Relaxed structures from a DFT study of the aqueous cleavage of the Ti-O bond of Ti(OH)3-OSi(OH)3 (a cluster model of a silicate of Ti) by HF with H3O⁺; 3 further explicit waters, its parts already together

They can include metastable forms and fragments. Learned potentials proposed many of the starting structures.

The reactants' complex (1 F, 16 H, 11 O, 1 Si and 1 Ti atoms, charge +1, singlet), relaxed in B3LYP-D4 in a continuum of water:
30
pbc="F F F"
O -1.521 0.656 -1.354
Si -0.9 1.702 -0.25
O -1.023 3.193 -0.908
O -1.8 1.633 1.103
O 0.656 1.317 0.055
Ti 1.914 0.038 0.365
O 1.396 -1.667 0.37
O 1.515 0.119 2.432
O 3.621 0.574 0.674
F -1.088 -2.452 0.975
O -1.054 -0.423 2.732
O 0.177 -0.314 -3.215
O 2.36 -0.096 -1.684
O -2.62 -1.616 -0.599
H -0.932 0.346 -2.092
H -0.694 3.957 -0.411
H -1.61 0.904 1.745
H 0.48 -1.995 0.562
H 1.751 0.952 2.871
H 4.35 -0.038 0.87
H -1.843 -2.061 0.221
H -1.148 -1.25 2.204
H 0.559 -0.073 2.665
H -1.467 -0.592 3.593
H 0.226 0.169 -4.057
H -0.04 -1.229 -3.457
H 2.912 0.618 -2.044
H 1.58 -0.195 -2.299
H -2.272 -0.718 -0.888
H -3.483 -1.46 -0.18

The products' complex (1 F, 16 H, 11 O, 1 Si and 1 Ti atoms, charge +1, singlet), relaxed in B3LYP-D4 in a continuum of water:
30
pbc="F F F"
O -1.561 2.273 -0.362
Si -0.938 1.489 -1.675
O 0.651 1.799 -1.849
O -1.281 -0.087 -1.465
O -1.661 1.923 -3.073
Ti 2.034 -0.469 1.066
O 3.392 -0.849 1.875
O 0.677 -2.031 1.258
O 2.49 -1.304 -0.75
F 2.156 1.236 0.312
O 0.926 0.368 2.592
O -1.789 -1.209 0.911
O 0.557 -1.931 -2.325
O -1.522 1.166 2.134
H -1.463 3.237 -0.31
H 1.245 1.646 -1.081
H -1.531 -0.478 -0.584
H -0.152 -1.281 -2.1
H -0.298 -1.797 1.151
H 1.75 -1.559 -1.408
H 0.941 -0.067 3.461
H -0.014 0.706 2.441
H -1.334 2.698 -3.554
H -2.563 -1.781 1.035
H -1.898 -0.433 1.514
H 0.839 -2.831 0.732
H 0.754 -1.787 -3.263
H 3.172 -1.993 -0.785
H -1.579 1.678 1.291
H -2.002 1.67 2.809

An intermediate (1 F, 16 H, 11 O, 1 Si and 1 Ti atoms, charge +1, singlet), relaxed in B3LYP-D4 in a continuum of water:
30
pbc="F F F"
O 0.367 0.819 3.223
Si -0.109 0.877 1.663
O 0.988 1.755 0.829
O -1.603 1.531 1.666
O -0.187 -0.629 1.015
Ti 0.143 -1.955 -0.148
O 1.745 -2.455 1.052
O -1.819 -1.748 -0.758
O 0.953 -1.316 -1.569
F -0.15 -3.756 -0.274
O 2.677 -0.747 2.861
O -2.775 0.692 -0.676
O 1.023 1.288 -1.861
O -1.472 2.043 -2.662
H 1.218 0.344 3.342
H 1.034 1.642 -0.152
H -2.142 1.32 0.865
H 2.391 -3.141 0.821
H -2.222 -0.821 -0.761
H 1.034 -0.322 -1.744
H -2.131 -2.22 -1.547
H 3.052 -1.217 3.624
H 3.403 -0.192 2.528
H 2.155 -1.821 1.711
H -2.378 1.216 -1.417
H -3.736 0.757 -0.785
H 0.157 1.6 -2.225
H 1.715 1.687 -2.412
H -1.611 3.005 -2.649
H -1.719 1.765 -3.56

An intermediate (1 F, 16 H, 11 O, 1 Si and 1 Ti atoms, charge +1, singlet), relaxed in B3LYP-D4 in a continuum of water:
30
pbc="F F F"
O 1.862 2.455 0.512
Si 1.578 0.912 0.929
O 1.117 0.854 2.497
O 2.865 -0.023 0.59
O 0.287 0.291 0.092
Ti 0.088 -1.466 -0.993
O 0.462 -0.147 -2.559
O -1.176 -2.046 0.485
O 1.515 -2.173 -0.608
F -0.784 -2.514 -2.226
O -1.948 1.396 0.28
O -0.434 -1.472 2.93
O 1.965 2.051 -2.235
O -3.557 -0.839 0.223
H 2.001 2.565 -0.457
H 1.707 1.16 3.203
H 2.667 -0.921 0.246
H 0.616 -0.503 -3.449
H -2.103 -1.683 0.408
H 1.619 2.769 -2.791
H -0.872 -1.858 1.432
H -2.611 0.664 0.228
H -2.137 1.979 -0.472
H 1.038 0.665 -2.454
H 0.122 -2.157 3.334
H 0.126 -0.667 2.904
H -0.639 0.792 0.164
H 2.87 1.902 -2.555
H -4.206 -0.943 0.938
H -4.038 -1.042 -0.595
